Relaxed crystal structures

Fe3Sn (P63/mmc), relaxed in PBEsol:
{"group": "P6_3/mmc", "cell": {"a": 5.352, "c": 4.255}, "sites": [["Fe", "6h", 0.8481, 0.6962, 0.25], ["Sn", "2c", "1/3", "2/3", 0.25]]}
